Relaxed surfaces of Ti4Al2Bi (Fmmm)

Miller indices refer to the conventional cell with roughly a = 14.7 Å, b = 14.6 Å, c = 5.0 Å. A slab's termination, or an adsorbate's site, needn't be the most stable one. Unless it was free, the lattice is the bulk crystal's, which may come from another functional.

A (531) slab (20 Al, 10 Bi and 40 Ti atoms, net moment 41.8 μB), relaxed in r2SCAN:
70
Lattice="10.493 0 0 -1.7947 11.4242 0 0 0 25.2471" pbc="T T F"
Bi -0.137 1.102 7.274
Al 7.149 3.813 7.361
Ti 2.55 2.072 7.628
Ti 4.641 4.873 8.019
Al 8.522 8.864 8.13
Ti 2.978 10.983 8.061
Al 5.261 2.258 8.279
Ti -0.453 6.7 8.278
Al 1.651 8.477 8.287
Bi 1.744 4.753 8.417
Ti 0.181 10.735 8.396
Ti 7.238 6.215 8.497
Ti 7.848 1.371 8.636
Ti 9.427 3.812 8.758
Bi 5.274 9.974 9.428
Al 3.536 1.062 9.807
Ti 8.066 11.052 9.857
Ti 1.081 2.135 9.989
Ti 6.709 3.925 10.1
Al 5.023 6.253 10.273
Ti -0.289 8.508 10.307
Ti 3.802 3.667 10.394
Ti 7.276 8.122 10.513
Al 8.923 5.874 10.642
Ti 2.414 10.002 10.595
Ti 5.969 1.144 10.847
Al 0.013 11.131 11.014
Bi 8.806 2.211 11.256
Bi 1.749 7.302 11.916
Ti 4.56 8.386 11.979
Al 8.735 9.803 12.112
Ti 6.261 10.856 12.194
Ti 6.681 5.824 12.378
Ti 3.307 1.389 12.484
Al 1.608 3.53 12.518
Al 5.406 3.256 12.729
Ti 3.707 5.397 12.763
Ti 0.332 0.962 12.869
Ti -1.042 7.354 13.053
Al 6.977 8.407 13.136
Ti 0.658 9.825 13.268
Bi 3.47 10.908 13.331
Bi 8.701 4.575 13.991
Al 5.206 7.079 14.233
Ti 1.045 5.642 14.4
Al 8.584 0.912 14.605
Ti 2.805 8.208 14.652
Ti 8.436 10.088 14.734
Ti 3.212 3.119 14.853
Ti 5.508 9.703 14.94
Al 1.991 0.533 14.974
Ti 0.305 2.861 15.147
Ti 5.933 4.651 15.258
Al 3.478 5.724 15.44
Ti 7.646 7.158 15.39
Bi -0.055 8.236 15.819
Ti 8.079 2.974 16.489
Ti -0.834 5.415 16.611
Ti 10.269 0.571 16.751
Bi 5.27 2.033 16.83
Ti 5.038 7.475 16.851
Ti 7.466 0.086 16.969
Al 1.752 4.528 16.968
Al 3.568 9.733 16.96
Al 7.189 9.346 17.117
Ti 2.372 1.913 17.228
Ti 2.241 7.227 17.186
Ti 4.464 4.714 17.619
Al -0.135 2.974 17.886
Bi 7.151 5.684 17.973

A (010) slab (16 Al, 8 Bi and 32 Ti atoms, net moment 29.4 μB), relaxed in r2SCAN:
56
Lattice="4.9334 0 0 0 14.7043 0 0 0 29.5782" pbc="T T F"
Bi 0 2.319 7.359
Bi 0 12.386 7.359
Ti 2.467 2.732 8.846
Ti 2.467 11.972 8.846
Ti 0 4.67 8.94
Ti 0 10.034 8.94
Al 2.467 0 9.513
Al 0 7.352 9.541
Ti 2.467 5.884 10.098
Ti 2.467 8.82 10.098
Ti 0 1.428 10.158
Ti 0 13.276 10.158
Al 1.237 3.667 11.072
Al 3.696 3.667 11.072
Al 1.237 11.037 11.072
Al 3.696 11.037 11.072
Ti 2.467 1.434 11.924
Ti 0 5.905 11.938
Ti 0 8.799 11.938
Ti 2.467 13.27 11.924
Al 0 0 12.548
Al 2.467 7.352 12.474
Ti 0 2.74 13.296
Ti 2.467 4.622 13.277
Ti 2.467 10.082 13.277
Ti 0 11.964 13.296
Bi 2.467 1.929 14.786
Bi 0 5.423 14.792
Bi 0 9.281 14.792
Bi 2.467 12.775 14.786
Ti 0 2.73 16.301
Ti 2.467 4.612 16.282
Ti 2.467 10.093 16.282
Ti 0 11.974 16.301
Al 2.467 7.352 17.03
Al 0 0 17.104
Ti 2.467 1.447 17.64
Ti 2.467 13.257 17.64
Ti 0 5.918 17.654
Ti 0 8.786 17.654
Al 1.229 3.685 18.506
Al 3.704 3.685 18.506
Al 1.229 11.019 18.506
Al 3.704 11.019 18.506
Ti 2.467 5.924 19.421
Ti 2.467 8.78 19.421
Ti 0 1.468 19.48
Ti 0 13.236 19.48
Al 2.467 0 20.037
Al 0 7.352 20.065
Ti 2.467 2.682 20.638
Ti 2.467 12.022 20.638
Ti 0 4.62 20.732
Ti 0 10.084 20.732
Bi 2.467 5.034 22.22
Bi 2.467 9.671 22.22

A (100) slab (8 Al, 4 Bi and 16 Ti atoms, net moment 14.5 μB), relaxed in r2SCAN with the first 10 atoms held:
28
Lattice="4.9334 0 0 -2.4667 7.4391 0 0 0 27.9619" pbc="T T F"
Bi 2.467 0 11.327
Ti 2.467 2.855 11.817
Ti 0 4.584 11.817
Al 0 2.205 13.26
Al 2.467 5.234 13.26
Ti 2.467 2.855 14.702
Ti 0 4.584 14.702
Bi 2.467 0 15.192
Ti 0 1.511 16.007
Ti 2.467 5.928 16.007
Ti 0 2.889 7.454
Ti 2.467 4.55 7.454
Bi 0 0 7.679
Ti 2.467 1.526 8.671
Ti 0 5.913 8.671
Al -1.233 3.72 9.617
Al 1.233 3.72 9.617
Ti 0 1.521 10.49
Ti 2.467 5.918 10.49
Al -1.233 3.72 16.907
Al 1.233 3.72 16.907
Ti 2.467 1.542 17.921
Ti 0 5.897 17.921
Bi 0 0 18.752
Ti 0 2.765 19.051
Ti 2.467 4.674 19.051
Al 2.467 2.603 20.545
Al 0 4.836 20.545

A (100) slab (16 Al, 8 Bi and 32 Ti atoms, net moment 31.4 μB), relaxed in r2SCAN with the first 24 atoms held:
56
Lattice="4.9334 0 0 0 14.8782 0 0 0 29.4043" pbc="T T F"
Ti 0 1.511 11.955
Ti 2.467 5.928 11.955
Ti 2.467 8.95 11.955
Ti 0 13.367 11.955
Bi 2.467 0 12.77
Bi 0 7.439 12.77
Ti 2.467 2.855 13.26
Ti 0 4.584 13.26
Ti 0 10.294 13.26
Ti 2.467 12.023 13.26
Al 0 2.205 14.702
Al 2.467 5.234 14.702
Al 2.467 9.644 14.702
Al 0 12.673 14.702
Ti 2.467 2.855 16.144
Ti 0 4.584 16.144
Ti 0 10.294 16.144
Ti 2.467 12.023 16.144
Bi 2.467 0 16.635
Bi 0 7.439 16.635
Ti 0 1.511 17.449
Ti 2.467 5.928 17.449
Ti 2.467 8.95 17.449
Ti 0 13.367 17.449
Al 0 10.115 7.475
Al 2.467 12.202 7.475
Ti 0 2.949 8.891
Ti 2.467 4.49 8.891
Ti 2.467 10.085 8.917
Ti 0 12.232 8.917
Bi 0 0.141 9.18
Bi 2.467 7.298 9.18
Ti 0 8.94 10.024
Ti 2.467 13.378 10.024
Ti 2.467 1.551 10.149
Ti 0 5.888 10.149
Al 1.233 11.159 11.029
Al 3.7 11.159 11.029
Al 1.233 3.72 11.076
Al 3.7 3.72 11.076
Al 1.233 11.159 18.328
Al 3.7 11.159 18.328
Al 1.233 3.72 18.375
Al 3.7 3.72 18.375
Ti 0 8.99 19.255
Ti 2.467 13.328 19.255
Ti 2.467 1.501 19.381
Ti 0 5.939 19.381
Bi 2.467 7.58 20.224
Bi 0 14.737 20.224
Ti 0 2.646 20.488
Ti 2.467 4.793 20.488
Ti 2.467 10.388 20.514
Ti 0 11.929 20.514
Al 2.467 2.676 21.929
Al 0 4.763 21.929

A (351) slab (20 Al, 10 Bi and 40 Ti atoms, net moment 37.4 μB), relaxed in r2SCAN:
70
Lattice="10.4315 0 0 1.682 11.4413 0 0 0 24.9141" pbc="T T F"
Al 7.188 0.945 7.184
Bi 10.071 7.387 7.619
Al 10.372 3.33 7.667
Ti 6.338 11.25 7.825
Ti 2.26 1.607 7.945
Bi 3.705 7.646 7.878
Ti 5.023 5.139 8
Al 5.145 2.377 8.098
Ti 1.736 5.402 8.12
Ti 1.604 9.619 8.088
Ti 8.986 9.971 8.307
Ti 7.628 3.52 8.408
Ti 9.521 0.944 8.608
Al 3.375 3.635 9.474
Ti 9.691 5.22 9.6
Al 6.959 6.12 9.576
Al 3.414 10.938 9.65
Ti 6.769 0.82 9.821
Ti 0.973 2.517 10.044
Bi 6.548 9.62 10.022
Ti 1.553 7.662 10.071
Ti 3.792 1.115 10.199
Ti 8.971 7.96 10.362
Ti 5.865 3.668 10.548
Ti 4.212 6.088 10.455
Al 8.707 2.786 10.748
Bi 10.761 10.456 10.661
Al 1.738 5.023 10.765
Al 3.437 8.807 11.831
Al 10.434 6.383 11.915
Ti 7.945 5.307 11.966
Ti 6.112 7.613 12.004
Ti 3.303 3.455 12.323
Ti 8.386 10.274 12.301
Bi 1.367 1.101 12.424
Bi 5.564 1.541 12.49
Ti 10.66 3.809 12.613
Ti 5.31 10.628 12.591
Ti 2.502 6.47 12.91
Ti 11.1 8.776 12.948
Al 8.611 7.7 12.999
Al 5.177 5.277 13.083
Al 6.876 9.06 14.149
Al 10.338 11.297 14.166
Bi 8.284 3.627 14.253
Ti 2.748 10.415 14.367
Ti 4.402 7.995 14.46
Ti 10.074 6.123 14.553
Ti 3.14 1.527 14.715
Ti 7.061 6.421 14.843
Ti 5.959 0.125 14.871
Bi 2.066 4.463 14.892
Ti 10.595 1.822 15.093
Al 5.2 3.145 15.264
Al 1.655 7.963 15.339
Ti 9.354 8.863 15.314
Al 5.239 10.448 15.44
Ti 7.843 1.698 16.306
Ti 11.417 10.563 16.506
Ti 10.059 4.112 16.607
Al 1.787 0.265 16.816
Ti 7.01 4.464 16.826
Ti 6.877 8.681 16.794
Ti 3.59 8.945 16.914
Ti 4.672 1.035 16.969
Bi 4.909 6.437 17.036
Ti 2.276 2.833 17.089
Al 8.673 10.753 17.247
Bi 8.974 6.696 17.295
Al 10.175 1.697 17.73

A (131) slab (16 Al, 8 Bi and 32 Ti atoms, net moment 33.4 μB), relaxed in r2SCAN:
56
Lattice="7.7549 0 0 -2.3539 10.2255 0 0 0 28.4629" pbc="T T F"
Ti 7.05 1.512 7.729
Ti 5.146 3.737 7.995
Al 4.471 0.998 8.054
Ti 1.994 2.23 8.241
Bi 4.855 6.617 8.498
Al -0.06 3.913 8.955
Ti 3.686 9.186 9.139
Ti 2.506 4.952 9.217
Al 0.833 0.022 9.418
Bi 0.982 7.534 9.524
Al 3.854 2.632 9.992
Ti 6.317 1.734 10.215
Ti 3.43 0.021 10.412
Ti 5.542 4.659 10.632
Ti 1.323 2.437 10.925
Ti 3.516 6.919 11.203
Ti 0.597 5.291 11.439
Al 3.106 4.295 11.713
Bi 3.584 9.802 12.079
Al -1.579 6.989 12.304
Ti 1.03 8.102 12.484
Ti 4.353 2.105 12.596
Al 6.913 3.267 12.67
Bi 1.853 0.419 12.942
Al 2.315 5.908 13.397
Ti 4.825 4.984 13.67
Ti 1.798 3.311 13.837
Ti 4.038 7.823 14.144
Ti -0.206 5.611 14.319
Ti 2.033 10.124 14.626
Ti -0.993 8.451 14.793
Al 1.517 7.527 15.066
Bi 4.332 2.79 15.521
Al 4.673 10.168 15.793
Ti 1.832 1.104 15.867
Ti 2.802 5.332 15.979
Al 5.411 6.445 16.159
Bi 0.248 3.633 16.384
Al 0.726 9.14 16.75
Ti 3.235 8.143 17.024
Ti 0.315 6.516 17.26
Ti 4.863 0.772 17.538
Ti -1.71 8.775 17.831
Ti 2.755 3.188 18.051
Ti -0.131 1.475 18.248
Al 2.332 0.577 18.471
Bi 2.85 5.901 18.939
Al 5.353 3.187 19.045
Ti 1.326 8.482 19.246
Ti 0.146 4.248 19.324
Al 3.892 9.521 19.508
Bi -1.023 6.818 19.965
Ti 4.192 0.979 20.221
Al 1.715 2.211 20.409
Ti -1.314 9.697 20.468
Ti 6.89 1.697 20.734

A (311) slab (16 Al, 8 Bi and 32 Ti atoms, net moment 30.2 μB), relaxed in r2SCAN:
56
Lattice="7.8374 0 0 2.3291 10.1681 0 0 0 27.965" pbc="T T F"
Ti 2.948 6.174 7.674
Ti 5.026 1.402 7.782
Al 4.74 4.195 7.771
Ti 2.177 3.196 7.9
Bi 7.833 1.24 8.438
Al 7.048 8.835 8.483
Ti 2.739 0.393 8.953
Bi 8.465 5.434 9.032
Ti 5.723 6.47 9.058
Al 3.622 8.114 9.514
Al 3.949 2.725 9.753
Ti 6.407 3.642 9.913
Ti 3.408 5.299 10.11
Ti 5.594 0.707 10.359
Ti 1.423 2.956 10.628
Ti 5.893 8.547 11.023
Ti 0.681 0.079 11.166
Al 3.176 1.045 11.466
Al 5.698 5.71 11.768
Bi 8.629 8.38 11.918
Ti 3.488 7.314 12.261
Ti 4.351 3.269 12.387
Bi 7.056 2.32 12.569
Al 2.106 4.825 12.713
Al 4.69 9.6 13.145
Ti 4.841 0.434 13.484
Ti 1.923 2.044 13.624
Ti 6.398 7.605 13.823
Ti 10.053 9.96 14.142
Ti 4.361 5.353 14.341
Ti 9.281 6.963 14.481
Al 3.923 7.965 14.82
Al 4.179 2.572 15.252
Bi 7.066 5.078 15.396
Ti 1.934 4.128 15.578
Ti 2.796 0.084 15.704
Bi 7.822 9.186 16.047
Al 0.587 1.688 16.197
Al 3.109 6.352 16.499
Ti 5.603 7.318 16.799
Ti 2.72 9.018 16.942
Ti 4.862 4.441 17.337
Ti 8.528 6.69 17.606
Ti 2.877 2.098 17.856
Ti 7.715 3.755 18.052
Al 2.336 4.672 18.212
Al 4.991 9.451 18.451
Ti 0.562 0.927 18.907
Bi 5.657 1.963 18.933
Ti 3.545 7.004 19.012
Bi 6.289 6.158 19.527
Al 9.403 8.731 19.482
Ti 4.108 4.201 20.065
Al 1.544 3.202 20.194
Ti 9.096 5.995 20.183
Ti 3.337 1.223 20.291

A (131) slab (16 Al, 8 Bi and 32 Ti atoms, net moment 31.3 μB), relaxed in r2SCAN with the first 21 atoms held:
56
Lattice="7.7549 0 0 -2.3539 10.2255 0 0 0 27.9858" pbc="T T F"
Al 1.524 7.52 11.679
Bi 4.353 2.787 12.083
Al 6.97 0 12.342
Ti 1.82 1.105 12.501
Ti 2.797 5.313 12.559
Al 5.401 6.418 12.719
Bi 0.263 3.631 12.977
Al 0.739 9.124 13.381
Ti 3.249 8.18 13.64
Ti 0.25 6.512 13.83
Ti 4.818 0.817 14.155
Ti -1.771 8.81 14.308
Ti 2.797 3.115 14.632
Ti -0.202 1.447 14.823
Al 2.308 0.503 15.082
Bi 2.784 5.996 15.486
Al 5.401 3.209 15.744
Ti 0.25 4.314 15.904
Ti 1.227 8.522 15.962
Al 3.832 9.627 16.121
Bi -1.306 6.84 16.38
Ti 5.621 4.606 7.786
Ti 0.781 2.551 7.968
Al 2.982 4.181 8.002
Ti 3.666 6.919 8.018
Ti 0.441 5.236 8.238
Bi 3.433 9.794 8.466
Al -1.546 7.077 8.953
Ti 4.412 2.028 9.093
Ti 1.051 8.147 9.161
Bi 1.835 0.39 9.541
Al 6.838 3.251 9.796
Al 2.28 5.838 9.963
Ti 4.727 4.967 10.248
Ti 1.823 3.228 10.388
Ti 4.011 7.829 10.667
Ti -0.24 5.675 10.967
Ti 1.996 10.114 11.168
Ti -0.99 8.481 11.453
Al 1.524 2.133 16.767
Ti 4.043 1.159 16.964
Ti -1.263 9.745 17.258
Ti 3.287 4.027 17.513
Ti 6.833 1.787 17.814
Ti 1.187 6.404 18.119
Ti 6.055 4.689 18.351
Al 0.777 3.797 18.491
Al 3.994 6.486 18.771
Bi 1.364 9.205 18.883
Ti -1.166 7.594 19.222
Ti 2.108 1.535 19.283
Al 4.663 2.522 19.425
Bi 5.174 10.032 19.956
Ti 2.766 4.377 20.109
Ti -0.535 2.625 20.419
Al 0.078 5.372 20.417

A (001) slab (20 Al, 10 Bi and 40 Ti atoms, net moment 42.8 μB), relaxed in r2SCAN:
70
Lattice="10.4592 0 0 -0.123 10.4584 0 0 0 27.0336" pbc="T T F"
Al -0.061 5.229 7.285
Bi 1.522 1.457 8.379
Bi 8.814 9.002 8.379
Al 6.853 3.677 8.607
Al 3.484 6.781 8.607
Ti 4.332 2.354 8.8
Ti 9.552 2.95 8.768
Ti 2.177 4.316 8.751
Ti 8.159 6.142 8.751
Ti 0.785 7.508 8.768
Ti 6.005 8.105 8.8
Ti 7.54 1.035 8.864
Ti 2.796 9.423 8.864
Al 5.23 0 9.622
Al -0.061 5.229 9.793
Ti 3.044 0.902 10.977
Ti 6.166 2.17 11.023
Ti 0.876 3.026 10.996
Ti 8.252 4.212 11.042
Ti 2.084 6.247 11.042
Ti 9.46 7.433 10.996
Ti 4.17 8.289 11.023
Ti 7.292 9.556 10.977
Al 8.946 1.505 11.149
Al 1.39 8.953 11.149
Bi 3.832 3.919 11.171
Bi 6.504 6.539 11.171
Al 5.23 0 12.233
Al -0.061 5.229 12.275
Ti 7.406 0.977 13.517
Bi 1.408 1.389 13.517
Ti 4.332 2.188 13.517
Ti 9.497 3.021 13.517
Al 6.796 3.629 13.517
Ti 2.146 4.362 13.517
Ti 8.19 6.096 13.517
Al 3.54 6.83 13.517
Ti 0.84 7.438 13.517
Ti 6.004 8.27 13.517
Bi 8.928 9.07 13.517
Ti 2.93 9.482 13.517
Al 5.23 0 14.801
Al -0.061 5.229 14.759
Al 8.946 1.505 15.885
Bi 3.832 3.919 15.863
Bi 6.504 6.539 15.863
Al 1.39 8.953 15.885
Ti 6.166 2.17 16.01
Ti 0.876 3.026 16.038
Ti 8.252 4.212 15.992
Ti 2.084 6.247 15.992
Ti 9.46 7.433 16.038
Ti 4.17 8.289 16.01
Ti 3.044 0.902 16.056
Ti 7.292 9.556 16.056
Al -0.061 5.229 17.241
Al 5.23 0 17.412
Ti 7.54 1.035 18.17
Ti 4.332 2.354 18.233
Ti 6.005 8.105 18.233
Ti 2.796 9.423 18.17
Ti 9.552 2.95 18.265
Ti 2.177 4.316 18.283
Ti 8.159 6.142 18.283
Ti 0.785 7.508 18.265
Al 6.853 3.677 18.427
Al 3.484 6.781 18.427
Bi 1.522 1.457 18.654
Bi 8.814 9.002 18.654
Al -0.061 5.229 19.748

A (331) slab (16 Al, 8 Bi and 32 Ti atoms, net moment 33.7 μB), relaxed in r2SCAN with the first 21 atoms held:
56
Lattice="10.4592 0 0 5.2911 9.0613 0 0 0 25.7631" pbc="T T F"
Al 6.859 7.941 10.725
Ti 11.476 1.75 10.937
Al 10.521 6.04 11.279
Ti 12.745 7.561 11.263
Ti 12.706 4.466 11.369
Ti 6.147 1.277 11.607
Bi 6.65 4.239 11.69
Bi 9.101 0.793 12.292
Ti 9.603 3.755 12.375
Ti 3.045 0.566 12.613
Ti 8.297 6.532 12.719
Al 10.521 8.054 12.703
Ti 4.274 3.282 13.044
Al 3.723 6.152 13.257
Al 12.028 2.909 13.572
Ti 11.476 5.779 13.784
Al 5.23 1.007 14.126
Ti 7.454 2.529 14.11
Ti 12.706 8.495 14.216
Ti 6.147 5.306 14.454
Bi 6.65 8.268 14.537
Al 8.822 7.174 7.714
Ti 8.522 4.315 7.772
Al 10.466 2.004 8.13
Ti 6.311 6.712 8.351
Ti 2.188 0.494 8.64
Ti 2.4 3.462 8.621
Bi 6.697 0.215 8.83
Ti 11.217 6.428 8.759
Al 5.85 3.773 8.957
Bi 3.635 6.019 9.053
Ti 14.946 8.83 9.537
Al 10.464 3.994 9.74
Ti 8.319 2.368 9.842
Ti 8.252 5.6 9.888
Ti 9.585 8.326 10.198
Al 3.835 2.126 10.369
Bi 9.111 4.812 15.204
Ti 9.598 7.768 15.174
Al 5.251 3.052 15.551
Ti 3.065 4.586 15.567
Ti 3.046 1.483 15.662
Al 8.962 0.985 15.955
Ti 4.34 7.194 15.975
Al 11.994 6.918 16.335
Ti 6.196 0.692 16.544
Ti 7.433 6.727 16.826
Ti 7.51 3.14 16.91
Ti 0.862 0.298 17.313
Al 5.434 4.928 17.266
Bi 11.913 3.122 17.67
Ti 4.308 2.455 17.915
Ti 13.557 8.489 17.997
Bi 9.14 8.674 18.044
Ti 13.424 5.576 18.144
Al 5.285 7.134 18.6

A (111) slab (12 Al, 6 Bi and 24 Ti atoms, net moment 24.7 μB), relaxed in r2SCAN:
42
Lattice="7.8374 0 0 0.7764 7.7159 0 0 0 27.2485" pbc="T T F"
Bi 7.736 1.617 7.599
Ti 3.435 5.992 7.705
Al 3.899 3.348 7.779
Ti 6.366 4.464 8.106
Ti 2.577 0.979 8.427
Al 5.713 7.261 8.524
Ti 1.423 4.144 8.826
Ti 5.648 2.088 9.443
Al 1.97 6.733 9.885
Ti 4.39 5.139 10.012
Al 3.206 2.78 10.226
Ti 0.697 1.766 10.446
Bi 7.044 4.42 10.904
Ti 3.504 0.178 10.979
Ti 1.95 4.616 11.783
Bi 6.248 0.468 11.925
Ti 4.817 3.108 12.394
Al 2.355 2.073 12.496
Ti 1.868 7.412 12.714
Al 4.141 5.804 12.942
Ti 7.728 2.812 13.279
Ti 4.065 0.641 13.97
Al 0.591 5.365 14.307
Ti 2.864 3.757 14.535
Al 1.6 1.38 14.753
Ti 6.976 0.345 14.854
Bi 5.545 2.985 15.324
Ti 2.782 6.553 15.466
Ti 0.452 3.275 16.27
Bi 5.525 6.749 16.344
Ti 3.258 1.687 16.803
Al 0.75 0.673 17.022
Ti 8.179 6.031 17.236
Al 2.762 4.436 17.363
Ti 6.145 1.365 17.805
Ti 3.309 7.025 18.422
Al 6.856 3.908 18.724
Ti 1.378 2.474 18.822
Ti 6.204 6.705 19.143
Al 0.057 0.105 19.469
Ti 1.297 5.177 19.544
Bi 4.057 1.837 19.65
